Relaxed point defects in NaBiO3 (R-3)

Each is one defect in a periodic cell, named by the atoms that it adds and removes. Nearby atoms may have rearranged, and its site needn't be the most stable one. Unless it was free, the lattice is the bulk crystal's, which may come from another functional.

Na in place of one O atom (Bi12Na13O35, charge -1), loosely relaxed in r2SCAN:
60
Lattice="-2.7934 -8.0638 5.2997 -8.3801 1.6128 5.2997 -8.3801 -1.6128 -5.2997" pbc="T T T"
O -10.396 -1.368 -3.854
Bi -8.452 -1.592 -3.033
O -9.54 -6.303 -1.489
O -9.01 -3.209 -1.403
O -12.295 -1.476 -1.319
Na -11.13 -3.267 -0.419
Na -5.523 -3.477 -0.347
Na -11.198 -6.353 0.38
Na -8.541 -1.667 0.45
Na -2.772 -1.664 0.385
Na -13.948 -1.633 0.558
O -10.075 -8.145 1.049
O -12.875 0.278 1.273
O -4.637 -4.627 1.443
O -12.837 -3.422 1.446
O -16.094 -1.883 1.353
O -13.284 -6.558 1.481
O -7.715 -6.504 1.451
O -15.812 -4.68 1.5
O -10.206 -4.553 1.476
O -7.265 -3.401 1.484
O -10.53 -1.684 1.475
O -4.957 -1.654 1.477
O -7.288 0.191 1.462
Bi -2.785 -4.872 2.445
Bi -8.543 -8.12 2.55
Bi -13.979 -4.85 2.49
Bi -11.2 0.051 2.489
Bi -8.414 -4.855 2.551
Bi -5.597 -0.047 2.747
Bi -5.595 -3.275 2.816
Bi -16.77 -3.23 2.805
Bi -11.186 -3.198 2.823
Bi -13.986 -8.059 2.893
O -6.46 -8.289 3.833
O -3.506 -6.388 3.764
O -14.93 -3.495 3.835
O -3.762 -3.487 3.803
O -9.357 -3.403 3.844
O -11.949 -1.505 3.827
O -9.455 0.097 3.78
O -12.214 -8.288 3.9
O -14.677 -6.335 3.875
O -9.097 -6.276 3.909
O -6.704 -4.694 3.879
O -12.319 -4.634 3.866
O -6.261 -1.63 3.965
Na -16.792 -6.43 4.753
Na -11.237 -6.392 4.823
Na -5.471 -6.434 4.868
Na -8.375 -1.641 4.899
Na -8.145 -7.843 5.275
Na -14.022 -4.925 5.743
Na -8.396 -4.792 5.741
O -12.783 -6.65 6.696
O -10.451 -4.972 6.728
O -10.085 -1.822 6.706
O -7.367 -6.603 6.937
Bi -11.172 -6.486 8.063
O -9.442 -6.745 9.249

Na in place of one O atom (Bi12Na13O35, charge +2, atomic moments summing to 0.8 μB), loosely relaxed in r2SCAN:
60
Lattice="-2.7934 -8.0638 5.2997 -8.3801 1.6128 5.2997 -8.3801 -1.6128 -5.2997" pbc="T T T"
Bi -8.616 -1.69 -3.076
O -8.887 -3.053 -1.455
O -9.519 -6.257 -1.42
O -12.251 -1.433 -1.325
Na -11.123 -3.252 -0.413
Na -5.512 -3.477 -0.331
Na -11.207 -6.388 0.418
Na -2.87 -1.759 0.412
Na -8.494 -1.631 0.531
Na -13.924 -1.673 0.567
O -10.199 -8.355 1.282
O -7.746 -6.463 1.313
O -12.897 0.248 1.271
O -13.315 -6.588 1.443
O -12.805 -3.442 1.439
O -16.056 -1.742 1.42
O -2.075 0.182 1.384
O -15.774 -4.587 1.476
O -10.188 -4.567 1.461
O -4.593 -4.583 1.457
O -7.236 -3.37 1.468
O -10.509 -1.715 1.474
O -4.974 -1.622 1.509
O -7.315 0.217 1.501
Bi -8.404 -8.039 2.478
Bi -13.945 -4.851 2.474
Bi -8.389 -4.805 2.497
Bi -2.776 -4.846 2.492
Bi -11.183 -0.008 2.484
Bi -14.028 -8.045 2.832
Bi -16.73 -3.252 2.843
Bi -5.577 -3.251 2.831
Bi -11.181 -3.228 2.83
Bi -5.619 -0.038 2.783
O -12.087 -8.368 3.696
O -6.671 -8.335 3.782
O -9.076 -6.411 3.782
O -3.464 -6.373 3.827
O -6.721 -4.713 3.836
O -14.918 -3.491 3.841
O -3.756 -3.479 3.839
O -11.931 -1.52 3.824
O -9.543 0.186 3.849
O -14.616 -6.348 3.875
O -12.319 -4.656 3.865
O -9.366 -3.479 3.874
O -6.248 -1.625 4.008
Na -16.764 -6.467 4.646
Na -11.227 -6.413 4.8
Na -5.507 -6.439 4.801
Na -8.405 -1.604 4.883
Na -8.246 -7.86 5.315
Na -13.954 -4.878 5.734
Na -8.381 -4.741 5.759
O -12.821 -6.664 6.714
O -10.459 -4.935 6.754
O -10.022 -1.758 6.791
O -7.4 -6.605 6.93
Bi -11.189 -6.461 8.078
O -9.474 -6.757 9.294

Bi in place of one O atom (Bi13Na12O35, charge +1), loosely relaxed in r2SCAN:
60
Lattice="-2.7934 -8.0638 5.2997 -8.3801 1.6128 5.2997 -8.3801 -1.6128 -5.2997" pbc="T T T"
O -10.284 -1.371 -3.782
Bi -8.358 -1.605 -2.912
O -9.564 -6.249 -1.491
O -9.011 -3.17 -1.417
O -12.257 -1.421 -1.334
Na -11.13 -3.275 -0.417
Na -5.554 -3.569 -0.308
Na -11.182 -6.341 0.351
Na -8.598 -1.683 0.5
Na -2.657 -1.661 0.464
Na -13.961 -1.643 0.63
O -10.087 -8.248 0.778
O -12.765 0.29 1.173
O -7.738 -6.312 1.297
O -12.824 -3.431 1.437
O -16.137 -1.831 1.363
O -13.285 -6.572 1.468
O -15.816 -4.65 1.477
O -4.648 -4.647 1.464
O -7.249 -3.327 1.542
O -10.552 -1.694 1.523
O -7.313 0.145 1.549
O -10.22 -4.585 1.55
O -4.894 -1.651 1.565
Bi -8.553 -8.058 2.112
Bi -2.786 -4.878 2.432
Bi -13.994 -4.842 2.455
Bi -11.196 0.036 2.538
Bi -8.407 -4.779 2.578
Bi -16.787 -3.219 2.793
Bi -13.893 -8.058 2.904
Bi -5.573 -3.306 2.86
Bi -11.224 -3.195 2.857
Bi -5.604 -0.092 2.85
O -14.705 -6.364 3.804
O -3.492 -6.372 3.778
O -14.96 -3.51 3.811
O -3.747 -3.504 3.818
O -12.012 -1.468 3.843
O -9.483 0.104 3.833
O -6.718 -4.717 3.9
O -12.375 -4.615 3.886
O -9.394 -3.403 3.892
O -12.164 -8.261 3.966
O -6.419 -8.25 4.005
O -9.059 -6.257 4.027
O -6.22 -1.674 4.052
Na -16.828 -6.417 4.439
Na -5.383 -6.382 4.923
Na -11.3 -6.327 4.864
Na -8.367 -1.632 4.907
Bi -8.288 -8.016 5.093
Na -14.016 -4.924 5.717
Na -8.418 -4.725 5.757
O -7.414 -6.808 6.725
O -10.068 -1.857 6.68
O -12.828 -6.631 6.772
O -10.442 -5.007 6.758
Bi -11.193 -6.48 8.117
O -9.434 -6.766 9.281

Bi in place of one O atom (Bi13Na12O35, charge +3), loosely relaxed in r2SCAN:
60
Lattice="-2.7934 -8.0638 5.2997 -8.3801 1.6128 5.2997 -8.3801 -1.6128 -5.2997" pbc="T T T"
Bi -8.644 -1.685 -3.175
O -8.91 -3.01 -1.517
O -9.526 -6.209 -1.428
O -12.193 -1.385 -1.314
Na -11.119 -3.271 -0.417
Na -5.492 -3.584 -0.328
Na -11.208 -6.354 0.391
Na -2.808 -1.804 0.381
Na -8.518 -1.721 0.533
Na -13.861 -1.631 0.71
O -10.331 -8.4 1.029
O -12.784 0.321 1.182
O -7.87 -6.492 1.34
O -13.356 -6.576 1.388
O -12.776 -3.439 1.415
O -16.033 -1.738 1.4
O -2.141 0.173 1.357
O -15.768 -4.56 1.468
O -10.192 -4.577 1.509
O -4.588 -4.613 1.465
O -7.217 -3.408 1.508
O -10.512 -1.68 1.484
O -4.918 -1.604 1.634
O -7.282 0.142 1.619
Bi -8.571 -8.193 2.306
Bi -13.942 -4.822 2.448
Bi -2.751 -4.843 2.468
Bi -11.165 0.042 2.49
Bi -8.404 -4.835 2.555
Bi -13.988 -8.029 2.792
Bi -16.73 -3.225 2.832
Bi -11.176 -3.189 2.833
Bi -5.575 -3.321 2.869
Bi -5.618 -0.1 2.988
O -12.04 -8.323 3.6
O -14.628 -6.355 3.815
O -3.435 -6.345 3.815
O -14.941 -3.514 3.846
O -3.741 -3.494 3.834
O -11.972 -1.466 3.801
O -6.591 -8.264 3.865
O -6.723 -4.759 3.873
O -12.351 -4.596 3.868
O -9.361 -3.428 3.872
O -9.513 0.189 3.861
O -9.062 -6.328 3.998
O -6.223 -1.714 4.12
Na -16.757 -6.39 4.564
Na -5.413 -6.414 4.769
Na -11.309 -6.326 4.814
Na -8.395 -1.605 4.891
Bi -8.307 -7.96 5.267
Na -8.395 -4.649 5.737
Na -14.048 -4.921 5.773
O -12.779 -6.631 6.736
O -7.476 -6.72 6.849
O -10.403 -4.962 6.779
O -10.002 -1.771 6.755
Bi -11.172 -6.442 8.12
O -9.443 -6.732 9.359

Bi in place of one O atom (Bi13Na12O35, charge +5), loosely relaxed in r2SCAN:
60
Lattice="-2.7934 -8.0638 5.2997 -8.3801 1.6128 5.2997 -8.3801 -1.6128 -5.2997" pbc="T T T"
Bi -8.619 -1.584 -3.067
O -12.358 -1.399 -1.557
O -9.367 -6.172 -1.269
O -8.616 -2.849 -1.341
O -4.174 -0.416 -1.344
O -12.054 -5.009 -1.239
Na -11.128 -3.095 -0.499
Bi -6.179 -2.117 -0.171
Na -13.926 -1.597 0.367
Na -9.037 -0.974 0.398
Na -2.713 -1.726 0.476
Na -11.201 -6.323 0.621
O -6.933 -0.317 0.718
O -13.388 -6.515 1.347
O -7.588 -6.239 1.336
O -10.105 -4.402 1.284
O -12.867 -3.428 1.335
O -2.042 0.249 1.331
O -7.028 -3.264 1.444
O -4.74 -1.875 1.439
O -16.102 -1.632 1.397
O -10.789 -1.61 1.394
O -10.034 -8.275 1.49
O -15.84 -4.468 1.469
O -4.587 -4.817 1.915
Bi -5.573 -0.04 2.342
Bi -14.007 -4.81 2.399
Bi -8.374 -4.593 2.416
Bi -8.31 -7.729 2.526
Bi -11.319 -0.025 2.601
Bi -14.094 -7.979 2.706
Bi -11.231 -3.23 2.666
Bi -2.666 -4.777 2.767
Bi -16.666 -3.131 2.902
Bi -5.472 -3.268 3.044
O -12.162 -8.218 3.608
O -9.152 -6.22 3.638
O -12.301 -4.695 3.741
O -9.427 -3.323 3.748
O -14.748 -6.31 3.758
O -14.811 -3.352 3.817
O -6.256 -1.485 3.752
O -6.851 -4.563 3.895
O -11.991 -1.582 3.859
O -9.691 0.249 3.96
O -3.39 -6.306 4.157
Na -16.87 -6.594 4.587
Na -11.106 -6.352 4.762
Na -5.725 -6.387 4.854
Na -8.352 -1.55 4.864
Na -12.969 -3.076 5.114
Na -14.103 -5.388 5.692
Na -8.467 -4.708 5.761
O -15.714 -7.549 6.62
O -12.743 -6.861 6.747
O -7.377 -6.561 6.667
O -10.563 -4.91 6.916
O -10.041 -1.675 6.981
Bi -11.396 -6.314 8.272
O -9.537 -6.887 8.917

Bi in place of one O atom (Bi13Na12O35, charge +7), loosely relaxed in r2SCAN:
60
Lattice="-2.7934 -8.0638 5.2997 -8.3801 1.6128 5.2997 -8.3801 -1.6128 -5.2997" pbc="T T T"
Bi -8.648 -1.737 -3.052
O -9.537 -6.238 -1.42
O -8.893 -3.073 -1.441
O -12.212 -1.349 -1.278
Na -5.49 -3.521 -0.387
Na -11.108 -3.276 -0.406
Na -11.189 -6.425 0.404
Na -2.76 -1.828 0.418
Na -8.524 -1.644 0.406
Na -13.937 -1.698 0.848
O -7.691 -6.299 1.275
O -12.849 0.256 1.327
O -10.095 -8.392 1.395
O -13.33 -6.588 1.409
O -15.744 -4.501 1.43
O -4.562 -4.54 1.429
O -12.756 -3.484 1.419
O -16.094 -1.724 1.401
O -4.906 -1.37 1.443
O -2.102 0.218 1.379
O -10.208 -4.675 1.504
O -7.131 -3.209 1.461
O -10.439 -1.847 1.467
O -7.197 0.142 1.462
Bi -8.308 -7.933 2.262
Bi -13.966 -4.846 2.437
Bi -8.369 -4.591 2.368
Bi -11.066 -0.153 2.415
Bi -2.728 -4.817 2.456
Bi -13.94 -8.011 2.833
Bi -5.549 -3.372 2.882
Bi -16.718 -3.254 2.861
Bi -11.223 -3.299 2.861
Bi -5.625 -0.071 3.074
O -12.045 -8.385 3.696
O -14.646 -6.368 3.832
O -3.46 -6.302 3.82
O -6.81 -4.815 3.772
O -14.916 -3.52 3.842
O -3.732 -3.444 3.815
O -11.909 -1.496 3.794
O -6.977 -8.369 3.919
O -9.205 -6.814 3.901
O -12.374 -4.665 3.888
O -9.379 -3.516 3.873
O -9.561 0.227 3.85
O -6.235 -1.752 4.057
Na -16.796 -6.46 4.422
Na -11.383 -6.424 4.789
Na -5.397 -6.317 4.838
Na -8.42 -1.594 4.894
Bi -8.284 -7.833 5.483
Na -13.914 -4.841 5.682
Na -8.446 -4.521 5.755
O -12.85 -6.692 6.706
O -10.473 -4.985 6.737
O -9.962 -1.803 6.743
O -7.528 -6.565 6.907
Bi -11.261 -6.377 8.099
O -9.584 -6.764 9.345

Bi in place of one O atom (Bi13Na12O35, charge +2, atomic moments summing to 0.8 μB), loosely relaxed in r2SCAN:
60
Lattice="-2.7934 -8.0638 5.2997 -8.3801 1.6128 5.2997 -8.3801 -1.6128 -5.2997" pbc="T T T"
Bi -8.54 -1.643 -3.134
O -8.942 -3.075 -1.474
O -9.541 -6.227 -1.447
O -12.223 -1.403 -1.315
Na -11.106 -3.268 -0.419
Na -5.517 -3.58 -0.322
Na -11.214 -6.318 0.373
Na -2.754 -1.758 0.402
Na -8.556 -1.691 0.493
Na -13.878 -1.645 0.68
O -10.221 -8.288 0.918
O -12.789 0.317 1.186
O -7.814 -6.437 1.343
O -13.334 -6.571 1.413
O -12.793 -3.447 1.428
O -16.035 -1.819 1.379
O -2.08 0.203 1.39
O -15.795 -4.614 1.49
O -10.198 -4.577 1.527
O -4.61 -4.627 1.467
O -7.23 -3.377 1.522
O -10.536 -1.685 1.495
O -4.913 -1.617 1.609
O -7.295 0.142 1.593
Bi -8.585 -8.145 2.252
Bi -2.759 -4.853 2.455
Bi -13.965 -4.836 2.458
Bi -11.183 0.042 2.509
Bi -8.402 -4.814 2.567
Bi -13.951 -8.048 2.826
Bi -16.746 -3.218 2.828
Bi -11.197 -3.193 2.843
Bi -5.573 -3.314 2.865
Bi -5.618 -0.094 2.945
O -12.074 -8.29 3.722
O -14.657 -6.369 3.815
O -3.463 -6.355 3.795
O -14.944 -3.529 3.848
O -3.741 -3.49 3.824
O -11.988 -1.466 3.819
O -9.5 0.15 3.846
O -6.517 -8.253 3.92
O -6.719 -4.739 3.887
O -12.356 -4.608 3.878
O -9.374 -3.418 3.881
O -9.056 -6.298 4.015
O -6.223 -1.701 4.097
Na -16.782 -6.396 4.543
Na -5.409 -6.389 4.826
Na -11.3 -6.329 4.831
Na -8.379 -1.623 4.908
Bi -8.291 -7.986 5.212
Na -8.409 -4.679 5.743
Na -14.032 -4.924 5.751
O -12.798 -6.641 6.74
O -10.024 -1.807 6.727
O -7.461 -6.748 6.812
O -10.424 -4.981 6.766
Bi -11.186 -6.456 8.114
O -9.447 -6.737 9.333

Bi in place of one O atom (Bi13Na12O35, charge +4, atomic moments summing to 0.8 μB), loosely relaxed in r2SCAN:
60
Lattice="-2.7934 -8.0638 5.2997 -8.3801 1.6128 5.2997 -8.3801 -1.6128 -5.2997" pbc="T T T"
Bi -8.61 -1.693 -3.101
O -8.901 -3.033 -1.472
O -9.53 -6.227 -1.409
O -12.187 -1.357 -1.31
Na -11.118 -3.264 -0.417
Na -5.501 -3.598 -0.33
Bi -5.616 -0.017 0.023
Na -11.213 -6.357 0.404
Na -2.783 -1.825 0.427
Na -8.56 -1.701 0.517
Na -13.898 -1.626 0.759
O -10.229 -8.358 1.199
O -7.752 -6.34 1.244
O -12.799 0.312 1.202
O -13.372 -6.587 1.355
O -12.787 -3.446 1.412
O -16.057 -1.739 1.413
O -2.081 0.18 1.353
O -15.789 -4.567 1.459
O -10.191 -4.562 1.488
O -4.582 -4.602 1.475
O -7.193 -3.305 1.507
O -10.526 -1.713 1.488
O -4.896 -1.561 1.636
O -7.291 0.125 1.643
Bi -8.399 -7.983 2.274
Bi -13.963 -4.836 2.421
Bi -2.749 -4.852 2.487
Bi -8.391 -4.736 2.501
Bi -11.153 0 2.489
Bi -13.974 -8.039 2.764
Bi -16.735 -3.242 2.849
Bi -11.207 -3.215 2.84
Bi -5.553 -3.304 2.876
Bi -5.617 -0.081 3.029
O -12.052 -8.332 3.639
O -6.704 -8.268 3.787
O -14.635 -6.376 3.786
O -9.042 -6.442 3.832
O -6.748 -4.738 3.846
O -14.931 -3.523 3.828
O -3.734 -3.486 3.844
O -11.972 -1.473 3.812
O -3.436 -6.35 3.851
O -12.366 -4.632 3.854
O -9.392 -3.463 3.891
O -9.547 0.2 3.884
O -6.215 -1.711 4.13
Na -16.75 -6.411 4.524
Na -11.317 -6.35 4.792
Na -5.459 -6.415 4.753
Na -8.407 -1.615 4.9
Na -13.955 -4.899 5.714
Na -8.396 -4.667 5.739
O -12.794 -6.651 6.742
O -7.509 -6.784 6.788
O -10.422 -4.981 6.785
O -9.998 -1.794 6.771
Bi -11.196 -6.441 8.132
O -9.476 -6.728 9.38

Bi in place of one O atom (Bi13Na12O35, charge +6, atomic moments summing to 0.9 μB), loosely relaxed in r2SCAN:
60
Lattice="-2.7934 -8.0638 5.2997 -8.3801 1.6128 5.2997 -8.3801 -1.6128 -5.2997" pbc="T T T"
Bi -8.613 -1.725 -3.038
O -9.542 -6.249 -1.404
O -8.891 -3.072 -1.435
O -12.191 -1.346 -1.284
Na -5.519 -3.569 -0.357
Na -11.12 -3.281 -0.405
Na -11.189 -6.412 0.415
Na -2.742 -1.837 0.444
Na -8.577 -1.649 0.458
Na -13.939 -1.672 0.821
O -7.694 -6.246 1.199
O -12.866 0.286 1.274
O -10.084 -8.373 1.413
O -13.347 -6.595 1.376
O -4.572 -4.567 1.447
O -15.775 -4.54 1.438
O -12.775 -3.471 1.409
O -16.09 -1.735 1.417
O -2.058 0.204 1.37
O -10.205 -4.617 1.499
O -7.168 -3.217 1.478
O -10.511 -1.779 1.482
O -4.886 -1.484 1.571
O -7.255 0.123 1.575
Bi -8.27 -7.872 2.225
Bi -13.972 -4.848 2.416
Bi -8.382 -4.618 2.425
Bi -2.745 -4.848 2.477
Bi -11.125 -0.081 2.468
Bi -13.951 -8.029 2.795
Bi -16.732 -3.268 2.865
Bi -11.234 -3.254 2.856
Bi -5.542 -3.315 2.86
Bi -5.617 -0.058 3.07
O -12.046 -8.366 3.687
O -6.834 -8.289 3.788
O -9.086 -6.636 3.785
O -14.638 -6.378 3.801
O -3.451 -6.342 3.84
O -6.786 -4.76 3.787
O -14.92 -3.528 3.825
O -3.738 -3.473 3.83
O -11.963 -1.478 3.813
O -12.377 -4.656 3.861
O -9.405 -3.493 3.894
O -9.56 0.207 3.868
O -6.216 -1.726 4.097
Na -16.773 -6.454 4.445
Na -11.353 -6.39 4.759
Na -5.436 -6.345 4.794
Na -8.411 -1.606 4.899
Bi -8.363 -7.996 5.409
Na -13.894 -4.856 5.677
Na -8.427 -4.597 5.749
O -12.849 -6.679 6.729
O -7.516 -6.707 6.837
O -10.464 -4.996 6.753
O -9.977 -1.819 6.764
Bi -11.236 -6.42 8.109
O -9.549 -6.745 9.375

Bi in place of one Na atom (Bi13Na11O36, charge +4), loosely relaxed in r2SCAN:
60
Lattice="-2.7934 -8.0638 5.2997 -8.3801 1.6128 5.2997 -8.3801 -1.6128 -5.2997" pbc="T T T"
O -10.214 -1.336 -3.741
Bi -8.369 -1.618 -2.874
O -9.502 -6.306 -1.408
O -12.304 -1.442 -1.422
O -9 -3.043 -1.283
O -6.786 -1.465 -1.293
Na -11.257 -3.285 -0.464
Na -5.393 -3.284 -0.512
Bi -8.353 -1.611 0.322
Na -11.153 -6.466 0.441
Na -2.741 -1.592 0.448
Na -13.965 -1.66 0.45
O -7.358 -3.218 1.342
O -10.244 -1.668 1.348
O -7.475 0.061 1.344
O -10.155 -4.569 1.388
O -4.586 -4.53 1.415
O -12.769 -3.389 1.442
O -4.893 -1.688 1.377
O -9.985 -8.237 1.54
O -7.667 -6.55 1.475
O -15.732 -4.571 1.476
O -16.066 -1.733 1.542
O -13.015 0.217 1.53
O -13.208 -6.576 1.551
Bi -8.388 -4.865 2.464
Bi -13.927 -4.834 2.505
Bi -2.774 -4.827 2.502
Bi -11.151 0.05 2.475
Bi -5.534 -0.013 2.455
Bi -11.134 -3.289 2.789
Bi -5.504 -3.181 2.78
Bi -13.996 -8.034 2.892
Bi -8.328 -8.036 2.889
Bi -16.72 -3.293 2.882
O -6.697 -4.619 3.695
O -11.746 -1.536 3.719
O -9.32 -3.487 3.805
O -6.262 -1.513 3.787
O -9.486 0.171 3.815
O -6.526 -8.329 3.892
O -9.051 -6.351 3.877
O -14.623 -6.338 3.911
O -3.487 -6.34 3.856
O -12.294 -4.63 3.871
O -14.905 -3.469 3.881
O -3.758 -3.497 3.857
O -12.061 -8.4 4.019
Na -11.161 -6.318 4.846
Na -16.744 -6.481 4.875
Na -5.594 -6.382 4.881
Na -8.359 -1.626 4.871
Na -13.948 -4.813 5.749
Na -8.373 -4.806 5.767
O -12.816 -6.632 6.696
O -10.498 -4.942 6.742
O -7.238 -6.602 6.769
O -10.003 -1.737 6.834
Bi -11.224 -6.401 8.111
O -9.378 -6.733 9.007

Bi in place of one Na atom (Bi27Na25O78, charge +2), relaxed in r2SCAN:
130
Lattice="-2.7934 11.2893 5.2997 11.1735 -3.2255 5.2997 8.3801 8.0638 -5.2997" pbc="T T T"
Bi 8.385 8.066 -2.935
O 4.585 4.564 -1.455
O 13.321 6.526 -1.456
O 7.252 13.107 -1.455
O 7.24 3.411 -1.43
O 10.195 4.598 -1.447
O 7.716 6.592 -1.438
O 4.476 8.232 -1.447
O 9.994 8.222 -1.436
O 7.443 9.382 -1.44
O 4.926 11.385 -1.43
O 10.484 11.366 -1.443
Na 5.488 6.39 -0.468
Na 11.289 6.393 -0.482
Na 8.385 11.414 -0.467
Na 2.798 1.618 -0.441
Na 16.761 6.448 -0.444
Na 5.596 16.128 -0.445
Na 5.583 3.228 0.439
Na 11.18 3.209 0.437
Na 2.788 8.08 0.434
Bi 8.387 8.065 0.38
Na 13.972 8.058 0.438
Na 5.595 12.911 0.438
Na 11.196 12.91 0.44
O 12.302 1.433 1.434
O 9.067 3.143 1.447
O 14.653 3.138 1.442
O 0.983 5.099 1.445
O 6.593 5.14 1.411
O 9.466 6.322 1.425
O 0.687 7.989 1.435
O 6.333 7.999 1.427
O 11.809 7.978 1.409
O 3.782 9.939 1.447
O 9.353 9.875 1.428
O 6.75 11.078 1.412
O 12.307 11.116 1.447
O 12.17 14.771 1.434
O 9.518 15.958 1.441
O 3.752 0.245 1.483
O 1.152 1.47 1.453
O 6.71 1.455 1.464
O 3.487 3.147 1.463
O 12.139 5.102 1.451
O 17.714 5.098 1.451
O 3.94 6.297 1.454
O 15.094 6.282 1.458
O 17.472 7.964 1.481
O 14.948 9.917 1.465
O 3.497 12.824 1.463
O 9.076 12.798 1.456
O 6.575 14.768 1.459
O 3.929 15.986 1.481
O 6.29 17.629 1.451
Bi 5.597 -0.009 2.488
Bi 11.171 -0.006 2.483
Bi 2.784 4.843 2.487
Bi 8.366 4.803 2.499
Bi 13.976 4.826 2.482
Bi 0.002 9.688 2.48
Bi 5.568 9.712 2.5
Bi 11.219 9.682 2.5
Bi 16.773 9.688 2.49
Bi 2.786 14.518 2.49
Bi 8.395 14.528 2.483
Bi 13.981 14.513 2.481
Bi 2.821 1.628 2.824
Bi 8.384 1.595 2.813
Bi 13.955 1.604 2.793
Bi 5.581 6.421 2.814
Bi 0.004 6.471 2.792
Bi 11.211 6.46 2.813
Bi 16.74 6.466 2.822
Bi 2.782 11.303 2.811
Bi 8.362 11.317 2.818
Bi 13.99 11.298 2.812
Bi 5.592 16.103 2.822
Bi 11.196 16.121 2.79
O 10.49 -1.528 3.846
O 12.834 0.17 3.841
O 10.199 1.364 3.839
O 13.293 3.317 3.842
O 4.464 4.981 3.838
O 10.045 5.03 3.804
O 1.817 6.188 3.845
O 7.416 6.21 3.816
O 13.019 6.214 3.834
O 4.924 8.146 3.805
O -0.677 8.16 3.839
O 10.476 8.153 3.816
O 1.674 9.846 3.837
O 7.261 9.834 3.819
O -0.974 11.039 3.843
O 4.609 11.048 3.849
O 10.185 11.023 3.807
O 7.673 13.006 3.838
O 13.283 12.986 3.838
O 10.043 14.693 3.842
O 15.64 14.685 3.845
O 12.998 15.866 3.838
O 7.254 0.165 3.852
O 4.609 1.337 3.87
O 7.692 3.305 3.851
O 12.854 9.845 3.852
O 15.793 11.036 3.852
O 2.109 12.996 3.852
Na 2.804 8.064 4.849
Na 11.177 12.9 4.85
Na 5.596 3.204 4.874
Na 11.177 3.233 4.851
Na 8.386 8.065 4.881
Na 13.988 8.082 4.872
Na 5.569 12.91 4.874
Na 11.176 0.021 5.714
Na 8.382 4.844 5.743
Na 0.023 9.669 5.71
Na 5.596 9.675 5.742
Na 11.175 9.678 5.745
Na 13.955 14.506 5.713
O 9.516 3.053 6.733
O 6.275 4.745 6.739
O 9.366 6.713 6.74
O 6.724 7.889 6.739
O 12.314 7.898 6.738
O 3.48 9.594 6.731
O 9.064 9.592 6.739
O 6.565 11.55 6.741
O 12.161 11.551 6.733
Bi 8.385 8.065 8.102

One interstitial Na atom (Bi26Na27O78, charge +1), loosely relaxed in r2SCAN:
131
Lattice="-2.7934 11.2893 5.2997 11.1735 -3.2255 5.2997 8.3801 8.0638 -5.2997" pbc="T T T"
Bi 8.395 8.071 -2.814
O 4.533 8.298 -1.552
O 7.309 9.456 -1.551
O 4.612 4.567 -1.453
O 13.268 6.544 -1.462
O 7.674 6.564 -1.462
O 10.504 11.388 -1.451
O 7.241 13.035 -1.466
O 10.189 4.59 -1.447
O 10.024 8.269 -1.431
Na 16.766 6.459 -0.615
Na 5.568 6.401 -0.465
Na 8.441 11.296 -0.471
Na 2.791 1.613 -0.432
Na 11.174 6.454 -0.438
Na 5.581 16.124 -0.43
Na 5.586 9.673 -0.001
Na 5.595 3.231 0.441
Na 11.165 3.22 0.432
Na 13.941 8.077 0.395
Na 11.173 12.913 0.44
Na 8.412 8.016 0.474
Na 2.731 8.055 0.471
Na 5.612 12.956 0.461
O 17.819 5.081 1.299
O 15.045 6.223 1.296
O 17.417 8.052 1.291
O 3.757 0.262 1.45
O 12.314 1.449 1.448
O 9.067 3.139 1.447
O 3.482 3.151 1.445
O 6.586 5.132 1.432
O 11.855 7.978 1.45
O 12.293 11.12 1.446
O 9.028 12.813 1.435
O 1.127 1.465 1.462
O 6.713 1.46 1.454
O 14.669 3.132 1.462
O 0.98 5.099 1.452
O 12.147 5.08 1.463
O 3.933 6.316 1.465
O 9.526 6.276 1.452
O 0.67 7.967 1.452
O 6.252 8.074 1.55
O 9.326 9.923 1.464
O 14.928 9.92 1.459
O 6.641 11.053 1.55
O 3.505 12.788 1.467
O 6.564 14.784 1.456
O 12.141 14.76 1.467
O 3.929 15.952 1.456
O 9.507 15.955 1.456
O 6.288 17.657 1.467
O 3.863 9.897 1.551
Bi 5.578 0.005 2.476
Bi 11.181 0.002 2.477
Bi 2.8 4.846 2.485
Bi 8.395 4.841 2.488
Bi 13.965 4.825 2.483
Bi 16.76 6.452 2.494
Bi -0.005 9.664 2.49
Bi 11.167 9.678 2.484
Bi 16.747 9.684 2.482
Bi 2.8 14.506 2.487
Bi 8.373 14.522 2.491
Bi 13.967 14.504 2.486
Bi 2.798 1.627 2.81
Bi 8.379 1.622 2.814
Bi 13.976 1.603 2.81
Bi -0.007 6.443 2.815
Bi 5.599 6.443 2.817
Bi 11.183 6.452 2.814
Bi 5.586 9.676 2.803
Bi 2.78 11.282 2.817
Bi 8.382 11.3 2.815
Bi 13.954 11.287 2.813
Bi 5.584 16.135 2.817
Bi 11.166 16.124 2.823
O 16.094 8.053 3.749
O 10.503 -1.521 3.84
O 7.241 0.176 3.832
O 12.84 0.171 3.845
O 4.607 1.36 3.844
O 10.206 1.369 3.832
O 7.694 3.326 3.846
O 4.469 4.999 3.839
O 1.814 6.192 3.847
O 7.419 6.208 3.839
O 13.021 6.202 3.836
O 10.495 8.152 3.848
O 1.667 9.827 3.84
O 12.823 9.852 3.849
O 10.198 11.045 3.837
O 2.096 12.985 3.838
O 7.677 12.992 3.838
O 4.455 14.69 3.849
O 15.634 14.665 3.844
O 12.992 15.863 3.841
O 13.32 3.314 3.864
O 10.054 5.013 3.855
O -0.688 8.139 3.855
O -0.965 11.026 3.851
O 15.764 10.998 3.867
O 13.28 12.987 3.854
O 10.034 14.675 3.853
O 4.927 8.075 4.005
O 7.301 9.902 4
O 4.531 11.045 4.002
Na 13.934 8.106 4.834
Na 5.586 3.216 4.864
Na 11.173 3.224 4.857
Na 2.765 8.055 4.898
Na 8.411 8.051 4.896
Na 5.586 12.93 4.881
Na 11.179 12.899 4.865
Na 11.2 0.014 5.706
Na 8.377 4.845 5.733
Na 0.001 9.674 5.732
Na 11.175 9.671 5.736
Na 13.97 14.485 5.723
Na 5.585 9.662 5.906
O 12.324 7.861 6.734
O 12.162 11.534 6.75
O 9.498 3.065 6.76
O 6.272 4.738 6.752
O 9.362 6.705 6.753
O 6.726 7.884 6.764
O 3.467 9.583 6.76
O 9.077 9.582 6.761
O 6.561 11.55 6.759
Bi 8.389 8.057 8.122
